Relaxed structures from a DFT study of an O vacancy in amorphous In-Ga-Zn oxide (In:Ga:Zn = 4:2:3)

They can include metastable forms and reference structures, such as a clean host or a free molecule. Learned potentials proposed many of the starting structures, and made any amorphous part.

A periodic cell (Ga16In32O95Zn24, charge +2), relaxed in HSE06:
167
Lattice="13.0345 0 0 0 13.0345 0 0 0 13.0345" pbc="T T T"
Zn 8.848 0.105 0.017
In 11.682 2.755 0.072
O 5.093 5.973 0.095
In 12.395 6.45 0.071
O 10.811 7.87 0.194
O 12.793 4.459 0.28
In 8.359 4.094 0.444
Ga 3.345 10.248 0.382
O 0.058 1.237 0.626
O 7.683 8.354 0.682
O 5.078 9.627 0.674
O 5.744 0.256 0.796
Zn 9.101 6.968 0.778
O 8.132 11.415 0.761
O 6.372 3.334 1.033
In 3.226 5.603 0.989
Zn 1.609 8.314 1.25
In 12.045 12.464 1.321
In 6.162 11.35 1.498
O 3.042 0.999 1.644
O 8.342 1.144 1.634
Zn 11.474 9.062 1.573
O 12.673 10.53 1.64
Ga 6.599 1.597 1.694
O 12.92 7.576 1.891
Ga 1.295 1.212 2.001
O 8.58 5.442 2.037
O 2.394 10.187 2.043
O 11.1 3.014 2.111
O 2.918 7.25 2.279
O 3.508 4.279 2.527
Zn 9.159 11.376 2.538
Zn 5.339 3.897 2.627
Zn 7.966 8.906 2.574
O 9.933 9.484 2.749
O 0.565 12.741 2.853
In 9.775 1.698 2.989
O 10.526 12.7 3.014
Ga 0.835 10.899 3.104
O 7.373 10.701 3.168
O 4.901 11.803 3.218
Zn 4.135 0.637 3.267
O 5.688 1.876 3.288
O 1.059 2.462 3.301
Zn 12.465 3.576 3.278
Zn 3.694 10.302 3.496
Ga 7.826 5.629 3.671
In 0.161 6.928 3.824
O 7.683 7.495 3.81
Ga 3.34 7.48 4.028
O 6.258 4.754 4.104
O 0.57 4.949 4.141
O 8.44 2.745 4.302
In 2.53 3.954 4.279
O 12.803 9.941 4.397
O 4.475 8.841 4.504
O 2.214 10.987 4.644
Zn 6.173 11.12 4.642
In 10.795 9.325 4.657
Zn 1.078 1.172 4.814
O 10.941 1.906 4.783
O 11.428 7.335 4.751
O 3.063 0.891 4.867
O 1.661 7.869 4.871
In 6.444 2.623 5.136
O 3.396 5.957 5.061
O 8.775 5.366 5.245
In 11.102 12.881 5.251
Ga 9.836 3.361 5.363
O 11.239 4.595 5.443
O 4.261 3.362 5.502
Ga 7.66 8.024 5.549
O 10.018 11.058 5.468
Zn 3.327 12.202 5.704
Ga 10.324 6.269 5.773
O 1.464 2.987 5.939
In 1.286 9.627 5.897
O 7.1 9.795 5.893
O 0.023 13.027 5.855
In 5.168 5.333 5.981
O 9.424 8.185 6.168
O 6.846 0.925 6.328
O 6.243 7.157 6.334
O 5.028 11.408 6.324
In 0.037 4.396 6.387
In 5.141 9.07 6.606
Zn 2.494 6.808 6.753
In 3.186 2.117 6.858
O 6.515 3.926 6.877
In 8.607 10.904 6.945
O 9.301 3.229 7.141
O 3.076 8.787 7.139
O 10.154 0.099 7.167
Zn 8.142 5.074 7.283
O 0.761 6.11 7.265
O 2.872 0.039 7.464
O 9.889 6.066 7.593
O 0.48 10.512 7.552
In 8.439 1.284 7.663
In 0.925 12.508 7.654
In 5.568 12.928 7.743
O 3.96 5.881 7.803
O 4.835 1.948 8.23
Ga 9.784 7.889 8.166
O 12.272 3.861 8.295
O 7.702 12.267 8.291
O 8.684 9.532 8.48
Ga 10.493 3.62 8.557
Ga 6.064 3.495 8.69
O 11.548 8.094 8.68
O 5.658 8.679 8.681
Ga 11.098 0.348 8.762
O 2.295 2.853 8.762
O 12.887 0.673 8.913
O 7.036 5.342 8.922
Zn 2.96 4.685 9.028
Zn 12.925 9.458 9.018
O 10.138 1.829 9.239
In 13.024 6.473 9.182
In 3.233 8.977 9.226
O 7.262 2.151 9.266
Zn 0.412 2.59 9.258
In 5.306 6.54 9.367
O 1.314 8.135 9.576
Ga 7.322 8.78 9.744
O 10.602 12.021 9.843
O 5.095 12.547 9.765
Zn 3.673 1.966 9.895
O 4.798 4.313 9.905
O 9.062 7.607 9.939
O 9.623 4.263 9.968
O 2.486 10.759 9.963
O 1.562 5.361 10.18
In 8.579 11.536 10.162
In 8.299 5.726 10.624
O 3.924 7.584 10.608
Ga 3.527 12.079 10.6
Zn 6.322 0.789 10.652
In 8.777 2.486 10.778
O 12.345 9.831 10.84
O 6.678 7.326 10.902
O 7.23 10.166 10.942
O 2.641 0.67 11.038
In 10.82 8.321 11.031
O 12.111 6.67 11.053
O 8.115 0.354 11.225
O 0.137 2.577 11.24
Zn 2.114 7.238 11.23
O 4.989 1.938 11.486
Zn 1.082 10.39 11.478
Ga 11.387 11.419 11.457
Zn 0.716 0.744 11.611
O 7.306 3.944 11.589
O 9.882 10.174 11.553
In 1.305 4.236 11.897
O 0.112 12.021 11.92
In 5.254 4.015 12.051
O 9.238 5.679 12.455
O 3.721 11.759 12.454
O 2.133 9.161 12.56
Zn 8.316 9.882 12.63
O 9.683 2.599 12.659
O 3.192 3.906 12.655
In 5.817 7.858 12.735
O 10.694 12.578 12.833
In 3.929 0.814 12.881
O 1.585 6.397 12.889

A periodic cell (Ga16In32O95Zn24, charge +2), relaxed in r2SCAN:
167
Lattice="13.0345 0 0 0 13.0345 0 0 0 13.0345" pbc="T T T"
Zn 8.815 0.086 0.012
O 5.096 5.983 0.033
In 11.669 2.731 0.079
In 12.383 6.425 0.079
O 10.78 7.862 0.225
O 12.799 4.433 0.322
In 8.363 4.116 0.441
Ga 3.289 10.278 0.381
O 0.051 1.205 0.616
O 7.582 8.332 0.685
O 5.014 9.64 0.659
O 5.709 0.27 0.752
Zn 9.033 6.999 0.787
O 8.112 11.407 0.777
O 6.37 3.34 1.02
In 3.243 5.593 0.978
Zn 1.581 8.325 1.25
In 12.027 12.43 1.312
In 6.12 11.352 1.474
O 8.313 1.1 1.629
Zn 11.441 9.051 1.596
O 12.667 10.493 1.645
O 3.01 0.999 1.669
Ga 6.58 1.589 1.669
O 12.9 7.576 1.882
Ga 1.258 1.202 2.018
O 2.36 10.18 2.047
O 11.087 2.966 2.133
O 8.565 5.474 2.053
O 2.877 7.239 2.27
O 3.514 4.266 2.52
Zn 9.124 11.31 2.533
Zn 5.344 3.896 2.617
Zn 7.879 8.857 2.588
O 9.885 9.416 2.76
O 0.524 12.729 2.885
In 9.772 1.601 2.975
O 10.511 12.593 3.012
Ga 0.81 10.881 3.126
O 7.329 10.664 3.169
O 4.879 11.814 3.212
Zn 4.115 0.634 3.269
O 5.662 1.877 3.264
O 1.007 2.458 3.313
Zn 12.413 3.598 3.314
Zn 3.686 10.305 3.477
Ga 7.814 5.641 3.692
In 0.173 6.924 3.805
O 7.725 7.506 3.909
Ga 3.328 7.476 4.01
O 6.248 4.755 4.106
O 0.58 4.949 4.16
O 8.437 2.726 4.261
In 2.516 3.918 4.265
O 12.75 9.924 4.419
O 4.48 8.835 4.458
O 2.187 10.96 4.633
Zn 6.187 11.12 4.647
O 11.387 7.253 4.729
In 10.754 9.241 4.676
Zn 1.022 1.146 4.822
O 10.915 1.73 4.8
O 3.028 0.879 4.858
O 1.653 7.877 4.862
In 6.432 2.6 5.117
O 3.39 5.957 5.05
O 11.247 4.43 5.265
O 8.711 5.385 5.305
In 11.116 12.725 5.277
Ga 9.855 3.178 5.354
O 4.245 3.352 5.489
O 9.973 10.942 5.51
Ga 10.364 6.093 5.708
Ga 7.674 7.982 5.676
Zn 3.296 12.186 5.672
O 1.442 2.927 5.927
In 1.25 9.618 5.926
O 7.127 9.771 5.949
O 0.038 12.971 5.901
In 5.155 5.327 5.98
O 6.813 0.9 6.299
O 5.007 11.387 6.272
In 0.038 4.362 6.368
O 6.191 7.17 6.41
O 9.42 8.041 6.393
In 5.084 9.105 6.545
Zn 2.507 6.83 6.73
In 3.174 2.099 6.848
O 6.485 3.895 6.868
In 8.59 10.921 7.045
O 9.27 3.174 7.105
O 3.021 8.795 7.126
Zn 8.13 4.994 7.228
O 10.109 13.004 7.191
O 0.863 6.01 7.279
O 2.924 0.003 7.472
O 10.132 5.734 7.559
O 0.447 10.506 7.586
In 8.412 1.25 7.683
In 0.96 12.485 7.723
In 5.51 12.923 7.739
O 3.961 5.908 7.817
O 4.817 1.962 8.239
Ga 10.035 7.543 8.153
O 12.281 3.804 8.256
O 7.604 12.336 8.326
O 11.788 7.966 8.406
Ga 10.476 3.714 8.495
Ga 6.057 3.481 8.688
O 5.457 8.819 8.676
O 8.482 9.748 8.747
Ga 11.076 0.327 8.771
O 2.273 2.845 8.758
O 7.093 5.346 8.872
O 12.877 0.642 8.967
Zn 2.955 4.67 8.983
Zn 12.956 9.405 9.031
O 10.124 1.833 9.185
In 0.085 6.435 9.194
In 3.282 9.014 9.246
O 7.247 2.159 9.282
Zn 0.387 2.566 9.263
In 5.327 6.519 9.358
O 1.399 8.127 9.628
Ga 7.057 9.008 9.722
O 9.331 7.483 9.839
O 5.046 12.546 9.78
Zn 3.649 1.967 9.891
O 4.818 4.357 9.891
O 10.556 12.018 9.867
O 9.67 4.255 9.992
O 2.429 10.79 9.951
O 1.634 5.354 10.21
In 8.515 11.5 10.193
In 8.344 5.746 10.595
Ga 3.473 12.104 10.617
Zn 6.305 0.767 10.652
In 8.794 2.476 10.765
O 6.772 7.414 10.762
O 4.039 7.652 10.757
O 12.289 9.805 10.808
O 2.583 0.705 11.029
O 12.16 6.698 11.057
In 10.79 8.308 11.118
O 7.036 10.235 11.095
O 8.095 0.355 11.232
O 0.104 2.572 11.242
Zn 2.172 7.271 11.287
O 4.976 1.948 11.448
Zn 1.04 10.37 11.458
Ga 11.336 11.41 11.458
Zn 0.663 0.722 11.601
O 7.324 3.981 11.569
O 9.815 10.164 11.598
In 1.314 4.212 11.915
O 0.074 11.989 11.928
In 5.27 4.015 12.043
O 9.258 5.72 12.457
O 3.635 11.803 12.473
In 5.694 7.917 12.563
O 2.096 9.156 12.551
O 9.66 2.591 12.674
O 3.206 3.835 12.679
Zn 8.244 9.853 12.665
O 10.665 12.595 12.826
In 3.875 0.886 12.88
O 1.593 6.37 12.89

A periodic cell (Ga16In32O95Zn24, charge +2), relaxed in HSE06:
167
Lattice="13.0345 0 0 0 13.0345 0 0 0 13.0345" pbc="T T T"
Zn 8.815 0.079 0.012
O 5.111 5.987 0.027
In 11.671 2.744 0.091
In 12.43 6.441 0.079
O 10.808 7.836 0.242
O 12.793 4.444 0.283
In 8.337 4.132 0.422
Ga 3.305 10.254 0.371
O 0.031 1.203 0.62
O 7.61 8.344 0.704
O 5.035 9.628 0.655
O 5.714 0.263 0.788
Zn 9.056 6.994 0.806
O 8.104 11.414 0.797
O 6.367 3.342 1.021
In 3.266 5.602 0.976
Zn 1.611 8.308 1.264
In 12.013 12.435 1.334
In 6.122 11.344 1.487
O 3.008 1.005 1.639
O 8.325 1.131 1.615
Zn 11.452 9.035 1.621
Ga 6.589 1.599 1.674
O 12.645 10.507 1.663
O 12.925 7.563 1.903
Ga 1.26 1.202 2.001
O 2.361 10.18 2.034
O 11.098 2.958 2.137
O 8.563 5.459 2.053
O 2.946 7.252 2.259
O 3.511 4.287 2.527
Zn 9.124 11.313 2.545
Zn 5.339 3.89 2.627
Zn 7.889 8.862 2.617
O 9.898 9.423 2.792
O 0.537 12.727 2.862
In 9.764 1.625 2.975
O 10.494 12.615 3.033
Ga 0.808 10.882 3.119
Zn 4.119 0.637 3.247
O 7.327 10.667 3.176
O 4.88 11.805 3.208
O 5.673 1.881 3.269
O 1.02 2.458 3.296
Zn 12.424 3.586 3.324
Zn 3.673 10.307 3.472
Ga 7.816 5.632 3.692
In 0.151 6.921 3.83
O 7.726 7.494 3.92
Ga 3.332 7.471 4.012
O 6.249 4.754 4.114
O 0.578 4.954 4.162
O 8.43 2.735 4.263
In 2.515 3.928 4.263
O 12.767 9.9 4.413
O 4.463 8.844 4.47
O 2.181 10.963 4.632
Zn 6.175 11.117 4.649
O 11.377 7.27 4.748
In 10.773 9.264 4.695
O 3.038 0.878 4.842
Zn 1.039 1.14 4.802
O 10.886 1.751 4.796
O 1.651 7.866 4.849
In 6.432 2.611 5.121
O 3.396 5.959 5.054
O 11.253 4.438 5.282
O 8.724 5.37 5.297
In 11.077 12.76 5.29
Ga 9.841 3.204 5.356
O 4.237 3.357 5.492
O 9.993 10.941 5.564
Ga 10.361 6.095 5.714
Ga 7.665 7.974 5.684
Zn 3.296 12.194 5.676
O 1.446 2.934 5.912
In 1.267 9.609 5.91
O 0.005 12.979 5.857
In 5.149 5.327 5.986
O 7.114 9.764 5.952
O 6.819 0.927 6.307
O 5.009 11.401 6.284
In 0.037 4.346 6.381
O 6.175 7.172 6.401
O 9.398 8.043 6.416
In 5.075 9.099 6.545
Zn 2.507 6.806 6.735
In 3.166 2.098 6.838
O 6.474 3.905 6.876
O 9.266 3.171 7.107
O 3.021 8.777 7.117
In 8.572 10.882 7.055
O 10.113 0.01 7.197
Zn 8.13 4.987 7.24
O 0.868 5.977 7.3
O 2.86 0.022 7.445
O 10.119 5.731 7.554
O 0.477 10.504 7.563
In 8.413 1.254 7.681
In 0.909 12.495 7.667
In 5.538 12.926 7.728
O 3.969 5.894 7.821
O 4.81 1.941 8.22
O 12.266 3.758 8.238
Ga 10.046 7.526 8.159
O 7.619 12.333 8.305
O 11.802 7.945 8.366
Ga 10.47 3.696 8.498
Ga 6.038 3.464 8.68
O 5.438 8.849 8.667
Ga 11.059 0.338 8.785
O 2.28 2.836 8.752
O 8.448 9.759 8.77
O 12.86 0.633 8.938
O 7.082 5.38 8.875
Zn 2.954 4.663 8.997
Zn 12.938 9.403 9
O 10.105 1.837 9.202
In 0.098 6.458 9.201
In 3.27 8.993 9.228
O 7.241 2.159 9.272
Zn 0.391 2.55 9.264
In 5.322 6.516 9.362
O 1.388 8.135 9.623
Ga 7.003 9.053 9.734
O 9.371 7.478 9.848
O 5.044 12.558 9.756
Zn 3.64 1.922 9.878
O 4.825 4.343 9.884
O 10.542 12.03 9.882
O 9.639 4.259 9.971
O 2.462 10.754 9.968
O 1.619 5.348 10.215
In 8.518 11.511 10.188
Zn 6.306 0.777 10.64
In 8.335 5.763 10.573
Ga 3.494 12.076 10.611
O 4.022 7.619 10.695
In 8.782 2.491 10.767
O 6.757 7.457 10.765
O 12.277 9.805 10.78
O 2.6 0.665 11.041
O 12.18 6.721 11.066
In 10.798 8.307 11.14
O 7.042 10.282 11.1
O 8.095 0.365 11.231
O 0.137 2.562 11.246
Zn 2.18 7.263 11.28
Zn 1.036 10.351 11.438
O 4.963 1.935 11.46
Ga 11.337 11.406 11.461
Zn 0.675 0.708 11.617
O 7.306 3.967 11.562
O 9.828 10.154 11.61
In 1.319 4.207 11.913
O 0.07 11.975 11.912
In 5.262 4.003 12.031
O 9.17 5.748 12.443
O 3.68 11.773 12.464
In 5.758 7.896 12.615
O 2.098 9.151 12.554
O 9.675 2.647 12.657
O 3.211 3.884 12.665
Zn 8.246 9.877 12.666
O 10.667 12.573 12.847
In 3.901 0.833 12.876
O 1.611 6.378 12.903

A periodic cell (Ga16In32O95Zn24, charge +2), relaxed in r2SCAN:
167
Lattice="13.0345 0 0 0 13.0345 0 0 0 13.0345" pbc="T T T"
Zn 8.779 0.037 0.006
In 11.659 2.649 0.054
O 5.12 5.761 0.101
In 12.532 6.399 0.228
O 12.769 4.391 0.338
O 10.793 7.679 0.261
In 8.164 4.15 0.435
O 5.221 9.467 0.555
O 5.733 0.19 0.729
O 0.116 1.227 0.65
O 8.106 11.411 0.832
O 7.791 8.456 0.879
O 6.313 3.249 1.009
In 3.254 5.489 0.978
Zn 9.139 6.979 0.975
In 12.029 12.511 1.343
Zn 1.682 8.498 1.396
In 6.09 11.266 1.505
O 8.349 1.149 1.596
Zn 11.419 9.017 1.6
O 3.081 0.99 1.675
Ga 6.587 1.506 1.664
O 12.512 10.539 1.661
O 12.964 7.619 1.919
Ga 1.327 1.159 2.027
O 11.115 2.887 2.111
O 8.675 5.399 2.113
O 2.933 7.194 2.195
O 2.177 10.131 2.214
O 3.505 4.169 2.518
Zn 5.325 3.779 2.639
Zn 9.153 11.339 2.578
Zn 7.891 8.914 2.785
O 9.877 9.391 2.782
O 0.521 12.741 2.945
In 9.771 1.616 3.008
O 10.519 12.631 3.033
Ga 0.741 10.874 3.129
Zn 12.49 3.526 3.18
O 7.364 10.733 3.25
O 4.868 11.754 3.215
Zn 4.14 0.581 3.291
O 5.731 1.793 3.3
O 1.065 2.404 3.335
Zn 3.579 10.322 3.47
Ga 7.824 5.598 3.717
In 0.102 6.884 3.853
O 7.515 7.45 3.9
Ga 3.278 7.468 3.952
O 6.28 4.657 4.11
O 0.517 4.897 4.097
O 8.512 2.789 4.345
In 2.493 3.876 4.262
O 4.444 8.815 4.403
O 12.679 9.997 4.443
In 10.737 9.268 4.685
O 2.154 10.974 4.734
Zn 6.189 11.128 4.672
Zn 1.033 1.072 4.843
O 11.012 1.738 4.803
O 11.336 7.281 4.775
O 1.608 7.892 4.795
O 3.053 0.847 4.875
O 3.336 5.926 4.985
In 6.493 2.561 5.157
O 11.144 4.53 5.344
In 11.228 12.729 5.334
O 8.563 5.687 5.444
O 9.969 11.015 5.433
Ga 9.966 3.11 5.453
O 4.278 3.282 5.48
Ga 7.637 7.739 5.731
Zn 3.26 12.145 5.732
O 1.462 2.961 5.927
In 5.08 5.239 5.92
Ga 10.328 6.179 5.869
In 1.129 9.633 5.926
O 7.114 9.587 6.005
O 0.117 12.973 6.051
O 6.912 0.872 6.349
In 13.027 4.348 6.33
O 5.044 11.351 6.252
In 5.01 9.09 6.445
O 6.044 7.087 6.486
O 9.373 8.069 6.462
Zn 2.44 6.826 6.662
In 3.15 2.007 6.815
O 6.456 3.905 6.963
O 2.89 8.849 7.001
In 8.682 10.626 6.986
O 0.731 6.101 7.133
O 10.304 0.1 7.234
O 9.258 3.202 7.159
Zn 8.139 4.946 7.265
O 2.948 12.962 7.498
O 0.246 10.462 7.609
In 8.527 1.153 7.716
O 10.147 5.812 7.704
O 3.859 5.865 7.746
In 5.62 12.803 7.726
In 1.024 12.365 7.943
O 12.223 3.658 8.136
O 4.813 1.764 8.181
Ga 9.962 7.702 8.331
O 7.737 12.074 8.251
Ga 10.464 3.823 8.547
Ga 5.952 3.187 8.62
O 11.78 7.97 8.571
O 5.178 8.811 8.582
O 9.739 9.822 8.581
O 2.371 2.772 8.712
Ga 11.227 0.484 8.82
O 7.37 5.852 8.765
Zn 11.822 9.95 8.75
In 5.484 6.598 8.87
Zn 2.965 4.642 8.995
In 2.978 9.298 9.042
O 13.021 0.696 9.11
In 0.186 6.562 9.128
O 10.137 1.891 9.242
O 7.274 2.035 9.245
Zn 0.467 2.747 9.284
O 1.953 7.665 9.63
O 4.946 4.351 9.726
O 2.084 11.11 9.718
O 5.11 12.407 9.746
Zn 3.628 1.806 9.848
O 1.283 4.921 9.948
O 10.724 12.128 9.902
In 8.766 11.333 10.049
O 9.714 4.304 10.116
O 9.437 7.491 10.109
Ga 5.879 9.29 10.281
In 8.322 5.767 10.578
Ga 3.503 11.98 10.567
Zn 6.361 0.602 10.686
O 12.297 9.956 10.691
In 8.795 2.437 10.792
O 6.023 7.502 10.808
O 4.171 9.799 10.797
O 2.61 0.63 11.026
O 7.252 10.221 10.965
O 8.175 0.267 11.184
O 12.618 7.041 11.243
In 10.96 8.389 11.196
O 0.04 2.543 11.265
O 5.007 1.84 11.373
Zn 0.999 10.49 11.409
Zn 0.675 0.715 11.495
O 7.306 3.878 11.477
Zn 1.656 7.529 11.47
Ga 11.375 11.551 11.552
O 9.932 10.248 11.73
In 5.241 3.929 11.905
In 1.286 4.174 11.893
O 0.082 12.036 12.085
O 3.622 11.758 12.438
O 2.034 9.172 12.526
O 3.204 3.757 12.574
O 8.079 6.14 12.602
Ga 3.737 9.946 12.645
O 9.645 2.861 12.672
Zn 8.287 9.902 12.678
O 1.67 6.2 12.836
O 10.692 12.845 12.83
In 3.882 0.805 12.854
In 6.253 7.439 12.914

A periodic cell (Ga16In32O95Zn24, charge +2), relaxed in HSE06:
167
Lattice="13.0345 0 0 0 13.0345 0 0 0 13.0345" pbc="T T T"
Zn 8.766 0.026 0.008
In 11.658 2.689 0.073
O 5.13 5.76 0.096
In 12.551 6.419 0.231
O 12.763 4.418 0.306
O 10.806 7.671 0.265
In 8.155 4.144 0.425
O 5.229 9.485 0.544
O 0.065 1.228 0.666
O 5.72 0.185 0.767
O 8.082 11.4 0.835
O 7.788 8.434 0.861
O 6.323 3.248 1.024
In 3.27 5.5 0.976
Zn 9.143 6.961 0.952
Zn 1.711 8.489 1.399
In 11.999 12.516 1.368
In 6.08 11.259 1.514
O 3.056 0.984 1.647
O 8.345 1.149 1.603
Zn 11.422 9.01 1.609
Ga 6.586 1.51 1.675
O 12.486 10.555 1.675
O 12.973 7.612 1.933
Ga 1.307 1.161 2.014
O 11.11 2.907 2.124
O 8.652 5.393 2.099
O 2.97 7.198 2.202
O 2.154 10.117 2.248
O 3.502 4.192 2.525
Zn 5.32 3.778 2.647
Zn 9.137 11.339 2.577
Zn 7.893 8.904 2.77
O 9.879 9.393 2.795
O 0.518 12.739 2.933
In 9.762 1.636 3.003
O 10.491 12.648 3.047
Ga 0.719 10.871 3.125
Zn 12.489 3.526 3.212
O 7.351 10.717 3.245
O 4.862 11.749 3.218
Zn 4.128 0.584 3.271
O 5.728 1.797 3.309
O 1.067 2.408 3.323
Zn 3.558 10.335 3.492
Ga 7.824 5.595 3.714
In 0.103 6.897 3.868
O 7.535 7.447 3.907
Ga 3.285 7.469 3.962
O 6.279 4.662 4.115
O 0.521 4.916 4.103
O 8.502 2.793 4.345
In 2.488 3.887 4.259
O 4.435 8.825 4.426
O 12.703 9.955 4.437
In 10.757 9.28 4.678
Zn 6.175 11.121 4.669
Zn 1.047 1.055 4.821
O 10.976 1.748 4.799
O 11.342 7.294 4.793
O 1.615 7.881 4.811
O 2.153 10.992 4.765
O 3.058 0.85 4.87
O 3.351 5.933 4.995
In 6.491 2.565 5.156
In 11.186 12.759 5.343
Ga 9.952 3.133 5.448
O 11.163 4.526 5.359
O 8.59 5.654 5.423
O 4.269 3.291 5.484
O 9.996 11.002 5.465
Ga 7.635 7.754 5.728
Zn 3.275 12.162 5.752
O 1.462 2.974 5.914
In 5.082 5.236 5.919
Ga 10.332 6.177 5.866
In 1.151 9.63 5.923
O 7.114 9.594 6.016
O 0.075 12.985 6.017
O 5.052 11.363 6.275
O 6.924 0.894 6.358
In 0.003 4.348 6.353
O 6.053 7.083 6.475
O 9.357 8.054 6.473
In 5.014 9.09 6.453
Zn 2.454 6.82 6.671
In 3.138 2.017 6.809
O 6.45 3.903 6.958
O 2.904 8.852 7.015
In 8.691 10.605 6.993
O 10.289 0.116 7.243
O 9.262 3.203 7.158
O 0.757 6.079 7.162
Zn 8.136 4.949 7.255
O 2.882 12.994 7.491
O 0.248 10.473 7.583
In 8.528 1.169 7.718
O 10.144 5.808 7.696
In 5.66 12.809 7.725
O 3.886 5.866 7.757
In 0.974 12.386 7.887
O 12.221 3.658 8.144
O 4.806 1.75 8.163
O 7.752 12.062 8.241
Ga 9.977 7.689 8.328
Ga 10.463 3.818 8.544
Ga 5.942 3.173 8.607
O 11.796 7.947 8.556
O 5.199 8.793 8.574
O 9.749 9.814 8.576
O 2.37 2.785 8.704
Zn 11.853 9.915 8.745
Ga 11.201 0.484 8.835
O 7.367 5.835 8.773
In 5.503 6.6 8.859
Zn 2.972 4.647 9.006
In 2.994 9.291 9.048
O 12.993 0.692 9.082
In 0.21 6.573 9.14
O 10.118 1.893 9.246
O 7.266 2.03 9.237
Zn 0.465 2.736 9.29
O 1.956 7.681 9.64
O 4.945 4.319 9.726
O 2.102 11.087 9.716
O 5.102 12.418 9.722
Zn 3.622 1.81 9.842
O 10.7 12.14 9.925
O 1.296 4.946 9.967
In 8.773 11.321 10.038
O 9.702 4.292 10.106
O 9.465 7.471 10.104
Ga 5.895 9.273 10.27
Ga 3.49 12.004 10.534
In 8.339 5.759 10.566
Zn 6.353 0.612 10.677
O 12.289 9.948 10.689
In 8.787 2.435 10.796
O 6.041 7.491 10.8
O 4.194 9.761 10.782
O 7.264 10.215 10.936
O 2.608 0.632 11.026
O 8.165 0.284 11.191
In 10.962 8.383 11.202
O 0.062 2.552 11.278
O 12.625 7.056 11.252
O 4.993 1.834 11.392
Zn 1 10.5 11.393
Zn 0.672 0.72 11.509
O 7.299 3.861 11.485
Zn 1.664 7.541 11.482
Ga 11.366 11.536 11.558
O 9.929 10.223 11.721
In 5.236 3.923 11.896
In 1.29 4.192 11.893
O 0.07 12.038 12.064
O 3.646 11.753 12.393
O 2.054 9.187 12.527
O 3.206 3.807 12.561
O 8.089 6.121 12.578
Ga 3.761 9.946 12.61
O 9.654 2.877 12.665
Zn 8.276 9.907 12.67
In 3.893 0.769 12.851
O 1.677 6.218 12.86
In 6.271 7.415 12.895
O 10.671 12.778 12.859
